Relaxed structures from a DFT study of an O vacancy near the interface of SiO2 on the polar faces of GaN

They can include metastable forms and reference structures, such as a clean host or a free molecule. Learned potentials proposed many of the starting structures, and made any amorphous part.

A reaction's end (Ga79H8N75O73Si33), relaxed in HSE06:
268
Lattice="11.4786 0 0 -0.4415 11.4701 0 0.483 -0.349 25.1699" pbc="T T T"
N 2.318 8.866 0.447
N 8.477 7.218 0.5
N 4.601 11.136 0.613
N 9.394 4.201 0.708
N 6.259 4.897 0.748
N 3.238 5.752 0.721
N 0.134 6.498 0.726
N 5.427 8.029 0.693
N 10.721 9.582 0.832
N 1.9 0.479 0.852
N 10.321 1.208 0.916
N 7.206 1.942 0.907
N 1.021 3.485 0.858
N 7.728 10.372 0.856
N 4.12 2.736 0.971
Ga 4.087 9.366 1.223
Ga 8.025 5.452 1.264
Ga 1.895 7.081 1.272
Ga 10.267 7.752 1.257
Ga 7.215 8.561 1.321
Ga 1.041 10.106 1.319
Ga 6.765 0.13 1.395
Ga 3.726 0.899 1.362
Ga 8.986 2.45 1.445
Ga 2.775 4.013 1.438
Ga 11.135 4.757 1.369
Ga 5.011 6.221 1.374
Ga 0.573 1.719 1.505
Ga 5.888 3.203 1.528
Ga 9.464 10.906 1.498
N 10.259 7.787 3.247
N 4.099 9.329 3.224
N 3.684 0.9 3.34
N 11.154 4.735 3.326
N 8.066 5.508 3.256
N 4.993 6.268 3.315
N 1.906 7.058 3.254
N 7.199 8.546 3.277
N 1.03 10.081 3.283
N 6.758 0.131 3.353
N 0.59 1.688 3.424
N 8.959 2.449 3.395
N 5.874 3.202 3.441
N 2.774 3.99 3.372
N 9.426 10.856 3.421
Ga 0.128 6.534 3.907
Ga 8.514 7.272 3.936
Ga 5.422 8.061 3.922
Ga 2.356 8.827 3.934
Ga 10.75 9.551 3.949
Ga 1.917 0.385 3.97
Ga 10.296 1.18 4.028
Ga 7.197 1.91 4.011
Ga 4.089 2.69 4.004
Ga 1.007 3.484 4
Ga 9.381 4.252 3.964
Ga 6.323 5.009 3.979
Ga 3.223 5.782 3.95
Ga 7.643 10.324 3.971
Ga 4.55 11.088 3.965
N 1.899 0.381 5.924
N 7.179 1.917 5.946
N 1.002 3.463 5.931
N 9.376 4.247 5.914
N 6.309 5.006 5.926
N 3.232 5.768 5.896
N 0.133 6.526 5.881
N 8.511 7.281 5.9
N 5.429 8.055 5.896
N 2.355 8.832 5.897
N 10.754 9.56 5.903
N 7.642 10.325 5.927
N 4.549 11.091 5.93
N 10.293 1.165 5.974
N 4.081 2.694 5.954
Ga 8.944 2.453 6.536
Ga 5.863 3.217 6.55
Ga 11.153 4.734 6.528
Ga 1.911 7.043 6.51
Ga 10.275 7.794 6.538
Ga 9.42 10.819 6.548
Ga 6.76 0.129 6.567
Ga 3.654 0.893 6.559
Ga 0.601 1.672 6.57
Ga 2.756 3.997 6.555
Ga 8.059 5.512 6.586
Ga 4.988 6.275 6.568
Ga 7.192 8.549 6.567
Ga 4.114 9.312 6.578
Ga 1.021 10.082 6.581
N 1.932 7.045 8.44
N 6.767 0.13 8.524
N 3.643 0.893 8.511
N 0.614 1.659 8.529
N 8.925 2.445 8.463
N 5.847 3.219 8.495
N 2.722 4.006 8.495
N 11.145 4.71 8.471
N 8.036 5.504 8.549
N 4.991 6.269 8.53
N 10.266 7.796 8.494
N 7.199 8.553 8.531
N 9.439 10.803 8.5
N 4.124 9.308 8.556
N 1.019 10.085 8.56
Ga 10.273 1.166 9.015
Ga 0.161 6.515 8.998
Ga 7.166 1.94 9.125
Ga 4.053 2.721 9.056
Ga 9.376 4.214 9.117
Ga 4.548 11.126 9.127
Ga 1.911 0.383 9.242
Ga 0.98 3.454 9.181
Ga 6.265 4.976 9.222
Ga 3.218 5.768 9.175
Ga 8.512 7.28 9.191
Ga 5.464 8.021 9.201
Ga 2.332 8.792 9.164
Ga 10.753 9.539 9.217
Ga 7.677 10.335 9.167
N 10.238 1.175 10.893
N 3.987 2.747 10.938
N 0.221 6.514 10.863
N 7.123 1.946 11.074
N 9.357 4.195 11.054
N 3.229 5.758 11.1
N 2.369 8.798 11.125
N 7.742 10.361 11.116
N 4.533 11.142 11.107
N 0.897 3.423 11.201
N 6.215 4.941 11.225
N 8.504 7.264 11.169
N 5.487 8.045 11.217
N 1.93 0.387 11.317
N 10.795 9.478 11.263
Ga 4.133 9.332 11.476
Ga 11.102 4.835 11.588
Ga 6.798 0.15 11.696
Ga 3.749 1.042 11.742
Ga 0.438 1.567 11.697
Ga 8.921 2.406 11.653
Ga 5.716 3.109 11.711
Ga 8.012 5.438 11.737
Ga 10.343 7.59 11.658
Ga 9.539 10.9 11.679
Ga 2.718 3.987 11.781
Ga 1.892 6.985 11.785
Ga 4.926 6.255 11.939
Ga 7.269 8.614 11.886
Ga 1.091 10.015 11.996
O 10.598 6.035 13.039
O 10.943 0.319 13.186
O 4.857 2.044 13.204
H 2.728 3.889 13.308
H 1.647 6.89 13.293
O 6.624 -0.176 13.434
O 8.933 1.985 13.416
O 8.152 5.26 13.528
O 7.394 8.943 13.68
O 4.88 6.339 13.763
O 1.399 9.701 13.765
Si 9.807 0.925 14.245
Si 9.563 5.55 14.204
Si 7.054 10.357 14.402
O 8.477 11.124 14.741
Si 4.928 2.4 14.813
O 3.231 8.036 14.808
O 6.044 3.595 14.892
O 10.136 4.249 14.939
Si 2.365 9.387 15.014
O 3.472 10.588 15.047
Si 3.982 6.631 15.073
O 2.884 5.438 15.227
O 9.55 6.819 15.224
O 3.496 2.888 15.367
O 10.56 1.682 15.459
O 0.988 3.467 15.629
O 5.395 1.159 15.719
O 6.079 10.229 15.706
Si 10.903 3.206 15.901
Si 2.48 4.034 15.908
O 7.34 5.811 16.012
H 11.379 6.777 15.962
Si 4.706 11.05 15.994
Si 6.76 4.28 16.17
Si 8.469 6.919 16.417
O 1.612 9.248 16.438
O 4.801 6.75 16.51
O 0.454 6.397 16.65
O 7.915 3.295 16.704
O 8.173 8.489 16.697
O 10.613 9.528 16.971
H 11.301 5.99 17.249
O 5.625 4.416 17.319
O 10.374 3.392 17.44
O 2.57 4.198 17.489
Si 9.094 9.547 17.539
O 4.245 10.805 17.519
Si 0.604 9.268 17.702
O 8.272 10.938 17.678
Si 5.278 5.92 17.841
O 9.126 6.417 17.817
Si 8.853 3.207 18.028
O 0.969 10.624 18.578
O 6.627 6.409 18.66
O 8.648 1.808 18.777
Si 8.098 0.304 18.947
Si 2.72 4.938 18.899
O 4.077 5.837 18.906
Si 4.943 -0.14 19.024
Si 8.155 5.954 19.047
O 6.507 0.259 19.068
O 8.391 4.349 19.093
O 9.371 9.14 19.085
O 1.478 5.943 19.184
O 4.097 1.226 19.272
Si 1 7.491 19.458
O 2.876 3.695 19.916
Si 1.249 -0.162 20.045
O 4.098 10.118 20.044
O 1.685 1.396 20.146
Si 3.146 2.136 20.235
O 2.291 8.176 20.172
O 8.204 11.116 20.327
O 8.636 6.636 20.417
Si 9.461 10.116 20.387
O 11.231 7.288 20.537
O 10.751 11.08 20.481
Si 2.922 9.446 20.949
O 1.761 10.56 21.108
Si 9.787 7.413 21.26
O 9.462 8.983 21.522
O 3.929 2.211 21.65
O 5.352 0.073 22.347
O 3.267 8.932 22.458
Si 4.815 1.51 22.791
O 9.67 6.777 22.779
O 5.744 8.984 23.427
O 4.952 4.528 23.491
O 1.156 7.655 23.519
O 6.029 2.277 23.555
O 9.803 2.254 23.621
O 8.382 4.439 23.646
O 11.071 4.623 23.553
O 2.354 5.055 23.57
O 6.99 6.586 23.647
O 1.126 1.184 23.742
O 7.8 -0.235 23.82
O 4.286 6.944 23.82
Si 2.325 8.705 23.78
Ga 5.61 10.728 23.784
O 9.916 10.667 23.847
O 3.696 1.067 23.946
Ga 0.793 5.909 23.936
Si 8.551 7.059 23.921
O 8.334 8.645 23.851
O 1.685 10.206 23.884
Ga 6.618 4.026 23.962
Ga 10.861 0.907 24.113
Si 9.809 3.79 24.054
Si 3.799 5.409 24.094
Si 5.756 7.579 24.093
Si 2.326 0.288 24.262
Si 8.453 10.179 24.258
H 1.513 3.08 25.006
H 11.147 9.354 24.988
H 7.664 1.556 25.053
H 4.683 2.399 25.127

A reaction's end (Ga79H8N75O73Si33), relaxed in HSE06:
268
Lattice="11.4786 0 0 -0.4415 11.4701 0 0.483 -0.349 25.1699" pbc="T T T"
N 2.255 8.831 0.411
N 8.386 7.216 0.518
N 4.541 11.098 0.629
N 9.316 4.175 0.704
N 3.162 5.709 0.724
N 0.053 6.465 0.712
N 5.348 7.988 0.703
N 1.837 0.434 0.816
N 0.948 3.449 0.849
N 6.192 4.864 0.755
N 10.656 9.552 0.811
N 7.661 10.325 0.832
N 10.253 1.173 0.903
N 7.139 1.907 0.91
N 4.051 2.705 0.983
Ga 1.818 7.047 1.25
Ga 10.195 7.725 1.248
Ga 4.008 9.328 1.221
Ga 7.952 5.426 1.27
Ga 7.128 8.535 1.347
Ga 0.979 10.065 1.295
Ga 6.709 0.097 1.398
Ga 3.657 0.866 1.359
Ga 8.918 2.419 1.437
Ga 2.698 3.975 1.445
Ga 11.061 4.723 1.36
Ga 4.934 6.178 1.379
Ga 0.509 1.677 1.484
Ga 5.822 3.168 1.536
Ga 9.395 10.871 1.483
N 1.829 7.028 3.237
N 10.178 7.76 3.234
N 4.023 9.299 3.217
N 3.609 0.874 3.331
N 11.076 4.705 3.318
N 7.99 5.482 3.26
N 4.918 6.236 3.313
N 7.119 8.522 3.289
N 0.953 10.054 3.262
N 6.691 0.105 3.353
N 0.516 1.657 3.406
N 8.885 2.422 3.387
N 5.804 3.175 3.447
N 2.697 3.959 3.373
N 9.345 10.828 3.406
Ga 3.147 5.753 3.943
Ga 0.047 6.507 3.89
Ga 8.438 7.245 3.94
Ga 5.341 8.028 3.922
Ga 2.276 8.797 3.916
Ga 10.67 9.524 3.931
Ga 1.841 0.36 3.959
Ga 10.219 1.152 4.014
Ga 7.128 1.887 4.019
Ga 4.017 2.663 4.002
Ga 0.929 3.454 3.993
Ga 9.304 4.222 3.966
Ga 6.246 4.982 3.988
Ga 7.569 10.298 3.982
Ga 4.477 11.063 3.951
N 1.819 0.367 5.912
N 4.011 2.675 5.949
N 0.924 3.441 5.924
N 9.292 4.219 5.918
N 6.226 4.989 5.934
N 3.16 5.74 5.886
N 0.042 6.506 5.861
N 8.428 7.257 5.903
N 5.349 8.024 5.886
N 2.271 8.805 5.874
N 10.662 9.537 5.883
N 7.559 10.3 5.938
N 4.473 11.074 5.907
N 10.208 1.139 5.958
N 7.106 1.902 5.956
Ga 3.583 0.876 6.544
Ga 2.682 3.972 6.549
Ga 11.071 4.714 6.516
Ga 1.827 7.006 6.477
Ga 10.191 7.775 6.533
Ga 4.04 9.292 6.542
Ga 0.93 10.059 6.54
Ga 9.341 10.802 6.545
Ga 6.675 0.115 6.566
Ga 0.506 1.653 6.561
Ga 8.875 2.423 6.556
Ga 5.786 3.203 6.563
Ga 7.976 5.489 6.594
Ga 4.906 6.256 6.589
Ga 7.102 8.518 6.575
N 1.842 6.997 8.395
N 6.676 0.127 8.519
N 3.576 0.885 8.493
N 0.502 1.649 8.516
N 8.866 2.414 8.492
N 5.773 3.221 8.513
N 2.656 3.982 8.489
N 11.061 4.7 8.452
N 10.174 7.786 8.498
N 7.092 8.517 8.54
N 4.046 9.298 8.494
N 0.916 10.067 8.507
N 9.351 10.783 8.501
N 7.95 5.487 8.556
N 4.906 6.262 8.56
Ga 0.074 6.501 8.982
Ga 2.258 8.763 9.043
Ga 10.191 1.121 9.089
Ga 7.091 1.94 9.134
Ga 3.986 2.709 9.072
Ga 9.297 4.205 9.115
Ga 7.575 10.307 9.123
Ga 4.46 11.085 9.117
Ga 1.821 0.376 9.153
Ga 0.904 3.447 9.154
Ga 3.131 5.747 9.181
Ga 8.421 7.258 9.204
Ga 5.335 8.034 9.249
Ga 10.664 9.529 9.202
Ga 6.186 4.976 9.27
N 0.119 6.503 10.847
N 2.252 8.743 10.926
N 10.172 1.082 11
N 3.933 2.739 10.974
N 9.284 4.199 11.041
N 7.604 10.319 11.046
N 7.069 1.963 11.081
N 0.844 3.434 11.136
N 3.135 5.744 11.118
N 4.447 11.114 11.097
N 1.857 0.384 11.152
N 8.422 7.25 11.191
N 6.141 4.958 11.298
N 5.318 8.088 11.274
N 10.712 9.489 11.362
Ga 6.695 0.15 11.611
Ga 3.636 0.992 11.599
Ga 11.035 4.808 11.575
Ga 0.432 1.613 11.703
Ga 8.872 2.41 11.652
Ga 1.791 7.006 11.721
Ga 10.267 7.57 11.681
Ga 3.887 9.361 11.691
Ga 9.334 10.82 11.738
Ga 5.657 3.11 11.796
Ga 2.636 3.975 11.799
Ga 7.961 5.422 11.812
Ga 7.136 8.593 11.843
Ga 1.105 10.034 11.76
Ga 4.817 6.286 11.972
O 10.641 5.963 13.067
H 1.59 7.154 13.243
O 2.534 9.898 13.181
O 4.896 2.204 13.318
H 2.597 3.879 13.333
O 6.811 0.044 13.383
O 11.586 0.999 13.396
O 9.199 2.281 13.425
O 8.213 5.28 13.6
O 7.447 9.044 13.6
O 4.688 6.542 13.793
O 8.938 11.172 13.903
Si 10.161 1.212 14.125
Si 7.354 10.545 14.174
Si 9.635 5.551 14.283
Si 2.814 9.654 14.793
Si 5.002 2.52 14.918
O 6.127 3.708 14.997
O 4.213 10.409 15.001
O 3.018 8.1 15.148
O 10.174 4.324 15.164
Si 3.884 6.717 15.18
O 9.674 6.866 15.247
O 2.809 5.5 15.328
O 3.584 3.003 15.547
O 10.451 1.719 15.634
O 1.606 10.311 15.643
O 6.757 10.656 15.679
O 5.496 1.266 15.818
O 1.002 3.457 15.828
Si 5.231 11.141 16.015
Si 10.902 3.223 16.093
Si 2.484 4.088 16.054
O 7.482 5.867 16.111
Si 6.868 4.346 16.276
O 4.842 6.812 16.534
Si 8.647 6.968 16.473
O 10.616 10.101 16.59
O 8.411 8.554 16.735
O 7.949 3.297 16.851
Si 0.731 10.001 16.989
O 5.723 4.521 17.406
H 1.06 8.654 17.424
Si 9.299 9.715 17.46
O 4.808 10.657 17.497
O 10.388 3.347 17.643
O 2.498 4.414 17.616
O 8.387 11.003 17.796
Si 5.385 6.037 17.874
O 9.259 6.433 17.888
Si 8.854 3.19 18.198
H 11.069 6.565 18.243
O 1.095 11.055 18.185
O 0.521 6.755 18.406
O 6.742 6.546 18.675
O 9.864 9.216 18.902
O 8.599 1.813 19
O 4.208 5.93 18.963
Si 3.092 4.752 19.059
Si 8.235 6.009 19.096
Si 4.8 10.953 19.093
Si 8.281 0.233 19.161
O 8.399 4.399 19.198
O 6.74 -0.066 19.444
O 4.329 0.78 19.357
O 3.749 3.38 19.531
Si 1.505 -0.074 19.777
Si 1.129 6.693 19.893
O 4.27 9.63 19.907
O 1.969 1.454 20.054
O 1.958 5.309 20.064
O 2.155 7.931 20.08
Si 3.526 1.93 20.15
Si 9.876 10.049 20.306
O 11.062 11.129 20.344
O 8.567 10.98 20.417
O 8.739 6.709 20.451
O 1.993 10.456 20.69
Si 2.949 9.165 20.769
O 11.387 6.681 20.977
Si 9.942 7.26 21.39
O 9.969 8.878 21.407
O 4.085 2.16 21.635
O 3.166 8.751 22.332
O 5.292 -0.023 22.394
Si 4.841 1.442 22.838
O 9.625 6.728 22.898
O 5.629 8.926 23.443
O 4.871 4.421 23.527
O 1.066 7.638 23.535
O 6.048 2.194 23.615
O 9.733 2.209 23.625
O 8.311 4.387 23.634
O 11.014 4.557 23.552
O 2.277 5.016 23.571
O 1.071 1.134 23.718
O 6.922 6.551 23.668
O 8.264 8.639 23.745
Si 2.278 8.657 23.709
O 7.735 -0.265 23.818
O 4.226 6.862 23.809
O 1.746 10.199 23.764
O 9.861 10.632 23.829
Ga 5.559 10.661 23.833
O 3.647 1.093 23.944
Ga 0.71 5.875 23.914
Ga 6.562 3.97 23.981
Si 8.462 7.061 23.958
Ga 10.808 0.872 24.099
Si 9.738 3.747 24.05
Si 3.726 5.337 24.101
Si 5.673 7.523 24.109
Si 2.296 0.266 24.227
Si 8.394 10.151 24.235
H 1.447 3.057 24.997
H 11.075 9.316 24.966
H 7.582 1.527 25.056
H 4.601 2.377 25.139
